Relaxed structures from a DFT study of AlMe2Cl adsorbed on Co(0001), with a full layer of H in fcc hollows

They can include metastable forms and reference structures, such as a clean host or a free molecule. Learned potentials proposed many of the starting structures, and made any amorphous part.

A slab (AlC2ClCo64H22, net moment 115.7 μB), relaxed in r2SCAN+rVV10 with the first 32 atoms held:
90
Lattice="9.8533 0 0 -4.9267 8.5332 0 0 0 28" pbc="T T F"
Co 0 1.422 5
Co 2.463 1.422 5
Co 4.927 1.422 5
Co 7.39 1.422 5
Co -1.232 3.555 5
Co 1.232 3.555 5
Co 3.695 3.555 5
Co 6.158 3.555 5
Co -2.463 5.689 5
Co 0 5.689 5
Co 2.463 5.689 5
Co 4.927 5.689 5
Co -3.695 7.822 5
Co -1.232 7.822 5
Co 1.232 7.822 5
Co 3.695 7.822 5
Co 1.232 0.711 7.001
Co 3.695 0.711 7.001
Co 6.158 0.711 7.001
Co 8.622 0.711 7.001
Co 0 2.844 7.001
Co 2.463 2.844 7.001
Co 4.927 2.844 7.001
Co 7.39 2.844 7.001
Co -1.232 4.978 7.001
Co 1.232 4.978 7.001
Co 3.695 4.978 7.001
Co 6.158 4.978 7.001
Co -2.463 7.111 7.001
Co 0 7.111 7.001
Co 2.463 7.111 7.001
Co 4.927 7.111 7.001
Co -1.259 3.566 9.047
Co 3.674 3.567 9.048
Co 1.207 7.84 9.05
Co -0.023 1.437 9.052
Co 2.439 1.436 9.052
Co 4.902 1.434 9.056
Co 7.366 1.434 9.056
Co 1.205 3.571 9.053
Co 6.133 3.57 9.054
Co -2.487 5.702 9.05
Co -0.022 5.704 9.052
Co 2.438 5.699 9.053
Co 4.899 5.703 9.052
Co -3.721 7.836 9.053
Co -1.256 7.833 9.052
Co 3.67 7.835 9.052
Co 1.209 0.726 11.045
Co 3.664 0.708 11.015
Co 8.614 0.721 11.013
Co 7.348 2.839 11.048
Co -0.019 2.859 11.038
Co 2.425 2.864 11.024
Co -1.241 4.994 11.02
Co 1.206 4.989 11.04
Co 3.667 4.994 11.039
Co 6.127 5.006 11.013
Co -2.491 7.123 11.04
Co -0.022 7.123 11.035
Co 2.441 7.11 11.024
Co 4.901 7.123 11.047
Co 6.124 0.75 11.069
Co 4.928 2.85 11.052
H 7.371 0.002 11.91
H 3.66 2.146 11.902
H 8.611 2.149 11.946
H -2.478 4.291 11.896
H 4.899 4.279 11.948
H 2.438 0.009 11.966
H 4.906 0.001 11.963
H 9.838 0.007 11.967
H 1.212 2.14 11.972
H -0.022 4.273 11.969
H 2.445 4.279 11.964
H -1.256 6.412 11.954
H 1.206 6.411 11.962
H 3.678 6.412 11.974
H 6.14 6.416 11.969
H 6.129 2.136 12.102
H 3.764 3.192 14.244
H 8.035 0.369 14.28
H 3.567 1.433 14.298
H 1.571 8.022 14.278
Al 6.071 2.035 14.4
Cl 7.26 3.796 14.64
C 7.019 0.36 14.682
C 4.16 2.271 14.675
H 7.107 0.207 15.764
H 3.985 2.326 15.757

A slab (AlC2ClCo64H22, net moment 115.7 μB), relaxed in r2SCAN+rVV10 with the first 32 atoms held:
90
Lattice="9.8533 0 0 -4.9267 8.5332 0 0 0 28" pbc="T T F"
Co 0 1.422 5
Co 2.463 1.422 5
Co 4.927 1.422 5
Co 7.39 1.422 5
Co -1.232 3.555 5
Co 1.232 3.555 5
Co 3.695 3.555 5
Co 6.158 3.555 5
Co -2.463 5.689 5
Co 0 5.689 5
Co 2.463 5.689 5
Co 4.927 5.689 5
Co -3.695 7.822 5
Co -1.232 7.822 5
Co 1.232 7.822 5
Co 3.695 7.822 5
Co 1.232 0.711 7.001
Co 3.695 0.711 7.001
Co 6.158 0.711 7.001
Co 8.622 0.711 7.001
Co 0 2.844 7.001
Co 2.463 2.844 7.001
Co 4.927 2.844 7.001
Co 7.39 2.844 7.001
Co -1.232 4.978 7.001
Co 1.232 4.978 7.001
Co 3.695 4.978 7.001
Co 6.158 4.978 7.001
Co -2.463 7.111 7.001
Co 0 7.111 7.001
Co 2.463 7.111 7.001
Co 4.927 7.111 7.001
Co -1.259 3.567 9.047
Co 3.673 3.567 9.045
Co 4.902 5.702 9.05
Co 1.208 7.839 9.049
Co -0.024 1.436 9.051
Co 2.438 1.438 9.052
Co 4.902 1.433 9.054
Co 7.367 1.435 9.056
Co 1.21 3.571 9.053
Co 6.136 3.57 9.053
Co -2.485 5.704 9.052
Co -0.024 5.701 9.053
Co 2.436 5.704 9.053
Co -3.72 7.836 9.052
Co -1.255 7.835 9.052
Co 3.67 7.833 9.052
Co 1.209 0.726 11.048
Co 3.656 0.72 11.014
Co 8.609 0.71 11.009
Co 4.922 2.836 11.039
Co -0.01 2.863 11.023
Co 2.433 2.86 11.039
Co -1.252 4.989 11.036
Co 1.208 4.99 11.039
Co 3.655 5.001 11.022
Co 6.145 5.004 11.01
Co -2.488 7.126 11.04
Co -0.021 7.113 11.025
Co 2.442 7.119 11.04
Co 4.901 7.121 11.046
Co 6.14 0.75 11.063
Co 7.339 2.851 11.063
H 4.902 0.002 11.918
H 8.61 2.148 11.904
H 3.667 2.153 11.94
H 4.891 4.286 11.884
H 2.438 0.007 11.969
H 7.366 0.002 11.951
H 9.841 0.007 11.965
H 1.212 2.14 11.975
H -0.024 4.28 11.963
H 2.444 4.274 11.965
H 7.384 4.275 11.955
H -1.256 6.411 11.958
H 1.213 6.412 11.966
H 3.681 6.411 11.977
H 6.135 6.42 11.962
H 6.147 2.148 12.107
H 4.033 0.821 14.243
H 8.6 1.211 14.279
H -1.179 2.98 14.265
H 0.499 8.263 14.332
Al 6.217 2.185 14.396
Cl 5.321 4.115 14.616
C 5.02 0.679 14.69
C 8.142 2.121 14.677
H 4.867 0.576 15.771
H 8.322 2.123 15.759

A slab (AlC2ClCo64H22, net moment 115.7 μB), relaxed in r2SCAN+rVV10 with the first 32 atoms held:
90
Lattice="9.8533 0 0 -4.9267 8.5332 0 0 0 28" pbc="T T F"
Co 0 1.422 5
Co 2.463 1.422 5
Co 4.927 1.422 5
Co 7.39 1.422 5
Co -1.232 3.555 5
Co 1.232 3.555 5
Co 3.695 3.555 5
Co 6.158 3.555 5
Co -2.463 5.689 5
Co 0 5.689 5
Co 2.463 5.689 5
Co 4.927 5.689 5
Co -3.695 7.822 5
Co -1.232 7.822 5
Co 1.232 7.822 5
Co 3.695 7.822 5
Co 1.232 0.711 7.001
Co 3.695 0.711 7.001
Co 6.158 0.711 7.001
Co 8.622 0.711 7.001
Co 0 2.844 7.001
Co 2.463 2.844 7.001
Co 4.927 2.844 7.001
Co 7.39 2.844 7.001
Co -1.232 4.978 7.001
Co 1.232 4.978 7.001
Co 3.695 4.978 7.001
Co 6.158 4.978 7.001
Co -2.463 7.111 7.001
Co 0 7.111 7.001
Co 2.463 7.111 7.001
Co 4.927 7.111 7.001
Co -0.023 1.44 9.048
Co 3.671 3.57 9.05
Co -2.484 5.701 9.049
Co 2.436 5.701 9.047
Co 2.439 1.433 9.052
Co 4.902 1.436 9.053
Co 7.367 1.435 9.052
Co -1.257 3.569 9.056
Co 1.208 3.568 9.054
Co 6.133 3.571 9.053
Co -0.025 5.704 9.056
Co 4.906 5.705 9.053
Co -3.721 7.837 9.054
Co -1.256 7.835 9.052
Co 1.209 7.837 9.052
Co 3.671 7.833 9.052
Co 1.209 0.72 11.04
Co 3.67 0.722 11.046
Co 6.134 0.727 11.04
Co 8.603 0.712 11.022
Co 2.45 2.843 11.008
Co 4.904 2.86 11.047
Co 7.351 2.855 11.014
Co 3.688 4.999 11.021
Co 6.129 4.992 11.039
Co -2.499 7.133 11.026
Co -0.014 7.138 11.016
Co 2.443 7.123 11.035
Co 4.901 7.125 11.04
Co -0.019 2.885 11.059
Co -1.236 4.971 11.057
Co 1.18 4.989 11.051
H 1.205 2.137 11.948
H 8.597 2.135 11.91
H 2.456 4.283 11.888
H -1.26 6.422 11.906
H 2.446 0.014 11.975
H 4.906 0.017 11.966
H 7.367 0.014 11.954
H 9.835 0.013 11.968
H 3.684 2.142 11.965
H 6.135 2.141 11.969
H 4.906 4.272 11.975
H 7.361 4.283 11.951
H 1.221 6.416 11.956
H 3.67 6.414 11.964
H 6.138 6.408 11.964
H -0.023 4.272 12.105
H -0.351 1.677 14.25
H 7.918 2.466 14.302
H -1.987 5.974 14.293
H -0.419 6.795 14.254
Al -0.072 4.244 14.398
Cl 2.053 4.284 14.635
C -0.91 2.511 14.679
C -0.965 5.95 14.678
H -0.959 2.338 15.761
H -1.025 6.122 15.76

A slab (AlC2ClCo64H22, net moment 115.7 μB), relaxed in r2SCAN+rVV10 with the first 32 atoms held:
90
Lattice="9.8533 0 0 -4.9267 8.5332 0 0 0 28" pbc="T T F"
Co 0 1.422 5
Co 2.463 1.422 5
Co 4.927 1.422 5
Co 7.39 1.422 5
Co -1.232 3.555 5
Co 1.232 3.555 5
Co 3.695 3.555 5
Co 6.158 3.555 5
Co -2.463 5.689 5
Co 0 5.689 5
Co 2.463 5.689 5
Co 4.927 5.689 5
Co -3.695 7.822 5
Co -1.232 7.822 5
Co 1.232 7.822 5
Co 3.695 7.822 5
Co 1.232 0.711 7.001
Co 3.695 0.711 7.001
Co 6.158 0.711 7.001
Co 8.622 0.711 7.001
Co 0 2.844 7.001
Co 2.463 2.844 7.001
Co 4.927 2.844 7.001
Co 7.39 2.844 7.001
Co -1.232 4.978 7.001
Co 1.232 4.978 7.001
Co 3.695 4.978 7.001
Co 6.158 4.978 7.001
Co -2.463 7.111 7.001
Co 0 7.111 7.001
Co 2.463 7.111 7.001
Co 4.927 7.111 7.001
Co -1.253 3.567 9.049
Co 3.668 3.567 9.048
Co -3.72 7.84 9.049
Co -0.026 1.434 9.056
Co 2.438 1.434 9.057
Co 4.903 1.437 9.051
Co 7.365 1.437 9.052
Co 1.206 3.57 9.056
Co 6.133 3.571 9.052
Co -2.489 5.701 9.053
Co -0.027 5.702 9.052
Co 2.439 5.703 9.051
Co 4.904 5.702 9.052
Co -1.257 7.834 9.051
Co 1.206 7.836 9.054
Co 3.67 7.833 9.051
Co 3.686 0.716 11.013
Co 6.135 0.726 11.048
Co 8.585 0.712 11.015
Co 2.42 2.846 11.049
Co 4.913 2.862 11.03
Co 7.354 2.863 11.026
Co -1.262 4.995 11.032
Co 1.206 5.007 11.015
Co 3.682 4.994 11.024
Co 6.132 4.99 11.042
Co -2.487 7.115 11.028
Co -0.025 7.122 11.046
Co 2.436 7.126 11.042
Co 4.906 7.118 11.027
Co 1.203 0.751 11.067
Co -0.001 2.846 11.053
H 2.444 0.008 11.924
H 9.827 0.002 11.94
H 3.693 2.14 11.923
H 8.586 2.145 11.914
H -0.022 4.285 11.933
H 2.444 4.299 11.917
H 4.91 0.008 11.97
H 7.366 0.011 11.973
H 6.139 2.141 11.971
H 4.902 4.275 11.967
H 7.371 4.277 11.964
H -1.25 6.411 11.97
H 1.212 6.414 11.971
H 3.673 6.413 11.953
H 6.135 6.412 11.964
H 1.194 2.128 12.101
H 8.362 2.27 14.338
H -0.714 3.857 14.252
H -4.326 7.979 14.291
H -2.58 8.268 14.309
Al 1.075 1.987 14.384
Cl 2.79 3.244 14.61
C 1.387 0.09 14.69
C -0.639 2.858 14.686
H -0.754 2.975 15.771
H -3.525 8.473 15.777

The free adsorbate (AlC2ClH6), relaxed in r2SCAN+rVV10:
10
AlC2ClH6
Al 0.329 0.487 0.02
C 1.284 -1.197 -0.05
H 1.549 -1.522 0.961
H 2.221 -1.115 -0.604
H 0.69 -1.997 -0.495
C -1.593 0.724 0.003
H -2.141 -0.218 -0.073
H -1.902 1.359 -0.833
H -1.928 1.235 0.911
Cl 1.49 2.245 0.161

A slab (AlC2ClCo64H22, net moment 98.7 μB), relaxed in rev-vdW-DF2 with the first 32 atoms held:
90
Lattice="9.8918 0 0 -4.9459 8.5665 0 0 0 28.1092" pbc="T T F"
Co 0 1.428 5.019
Co 2.473 1.428 5.019
Co 4.946 1.428 5.019
Co 7.419 1.428 5.019
Co -1.237 3.569 5.019
Co 1.237 3.569 5.019
Co 3.709 3.569 5.019
Co 6.182 3.569 5.019
Co -2.473 5.711 5.019
Co 0 5.711 5.019
Co 2.473 5.711 5.019
Co 4.946 5.711 5.019
Co -3.709 7.853 5.019
Co -1.237 7.853 5.019
Co 1.237 7.853 5.019
Co 3.709 7.853 5.019
Co 1.237 0.714 7.028
Co 3.709 0.714 7.028
Co 6.182 0.714 7.028
Co 8.656 0.714 7.028
Co 0 2.855 7.028
Co 2.473 2.855 7.028
Co 4.946 2.855 7.028
Co 7.419 2.855 7.028
Co -1.237 4.997 7.028
Co 1.237 4.997 7.028
Co 3.709 4.997 7.028
Co 6.182 4.997 7.028
Co -2.473 7.139 7.028
Co 0 7.139 7.028
Co 2.473 7.139 7.028
Co 4.946 7.139 7.028
Co 0 1.429 9.047
Co 2.471 1.428 9.048
Co 4.946 1.428 9.048
Co 7.416 1.428 9.049
Co -1.238 3.57 9.05
Co 1.235 3.571 9.045
Co 3.709 3.57 9.048
Co 6.182 3.57 9.048
Co -2.474 5.712 9.048
Co 0 5.712 9.047
Co 2.471 5.711 9.048
Co 4.944 5.713 9.047
Co -3.711 7.853 9.049
Co -1.238 7.853 9.047
Co 1.235 7.855 9.048
Co 3.709 7.853 9.046
Co 1.234 0.715 11.033
Co 3.706 0.712 11.025
Co 6.179 0.719 11.04
Co 8.657 0.715 11.023
Co 0.002 2.857 11.027
Co 2.467 2.859 11.025
Co 4.946 2.857 11.028
Co 7.417 2.856 11.032
Co -1.237 5.001 11.027
Co 1.234 4.997 11.032
Co 3.707 4.999 11.031
Co 6.18 5.001 11.026
Co -2.475 7.14 11.032
Co -0.003 7.138 11.028
Co 2.472 7.137 11.023
Co 4.944 7.14 11.032
H 7.413 0.005 11.937
H -1.228 2.14 11.943
H 3.697 2.146 11.934
H -2.478 4.3 11.941
H 4.942 4.287 11.949
H 1.231 6.428 11.949
H 2.469 0.005 11.955
H 4.944 0.001 11.952
H 9.884 0.004 11.955
H 1.233 2.145 11.955
H 6.17 2.133 11.974
H -0.008 4.284 11.953
H 2.47 4.286 11.954
H -1.24 6.428 11.955
H 3.704 6.428 11.954
H 6.177 6.427 11.955
H 4.23 3.392 14.323
H 3.631 1.714 14.432
H 1.11 7.744 14.361
H 2.819 8.263 14.371
Al 6.208 1.749 14.611
Cl 7.77 3.215 14.715
C 4.385 2.42 14.813
C 1.826 8.454 14.803
H 4.184 2.565 15.889
H 1.89 8.225 15.881

A slab (AlC2ClCo64H22, net moment 100.6 μB), relaxed in vdW-DF2 with the first 32 atoms held:
90
Lattice="10.2031 0 0 -5.1016 8.8362 0 0 0 28.994" pbc="T T F"
Co 0 1.472 5.178
Co 2.55 1.472 5.178
Co 5.102 1.472 5.178
Co 7.652 1.472 5.178
Co -1.276 3.681 5.178
Co 1.276 3.681 5.178
Co 3.826 3.681 5.178
Co 6.377 3.681 5.178
Co -2.55 5.891 5.178
Co 0 5.891 5.178
Co 2.55 5.891 5.178
Co 5.102 5.891 5.178
Co -3.826 8.1 5.178
Co -1.276 8.1 5.178
Co 1.276 8.1 5.178
Co 3.826 8.1 5.178
Co 1.276 0.736 7.25
Co 3.826 0.736 7.25
Co 6.377 0.736 7.25
Co 8.928 0.736 7.25
Co 0 2.945 7.25
Co 2.55 2.945 7.25
Co 5.102 2.945 7.25
Co 7.652 2.945 7.25
Co -1.276 5.155 7.25
Co 1.276 5.155 7.25
Co 3.826 5.155 7.25
Co 6.377 5.155 7.25
Co -2.55 7.363 7.25
Co 0 7.363 7.25
Co 2.55 7.363 7.25
Co 5.102 7.363 7.25
Co -0.002 1.474 9.333
Co 2.547 1.474 9.333
Co 5.098 1.474 9.331
Co 7.649 1.474 9.332
Co -1.278 3.683 9.333
Co 1.272 3.684 9.332
Co 3.824 3.683 9.332
Co 6.374 3.683 9.332
Co -2.554 5.893 9.333
Co -0.002 5.892 9.333
Co 2.547 5.891 9.333
Co 5.098 5.893 9.333
Co -3.829 8.101 9.334
Co -1.279 8.1 9.332
Co 1.272 8.101 9.332
Co 3.824 8.1 9.332
Co 1.27 0.739 11.383
Co 3.82 0.736 11.375
Co 6.371 0.741 11.378
Co 8.926 0.738 11.374
Co -0.002 2.948 11.378
Co 2.542 2.949 11.377
Co 5.099 2.946 11.376
Co 7.646 2.947 11.377
Co -1.278 5.159 11.378
Co 1.27 5.156 11.383
Co 3.821 5.158 11.38
Co 6.372 5.159 11.376
Co -2.555 7.365 11.382
Co -0.005 7.363 11.378
Co 2.547 7.363 11.376
Co 5.097 7.366 11.383
H 2.544 0.006 12.274
H 5.095 0.004 12.266
H 7.642 0.006 12.259
H 10.193 0.005 12.275
H 1.268 2.213 12.274
H 3.816 2.214 12.258
H 6.362 2.205 12.287
H 8.925 2.211 12.26
H -0.01 4.421 12.273
H 2.544 4.422 12.273
H 5.093 4.42 12.267
H 7.644 4.429 12.259
H -1.283 6.632 12.274
H 1.266 6.633 12.271
H 3.817 6.631 12.274
H 6.368 6.631 12.274
H 4.538 3.824 14.836
H 2.472 8.6 14.847
H 3.753 2.237 14.916
H 0.725 8.3 14.892
Al 6.301 1.979 15.236
C 6.638 0.047 15.336
C 4.548 2.856 15.342
Cl 8.031 3.264 15.279
H 4.29 3.038 16.392
H 1.616 8.579 16.387
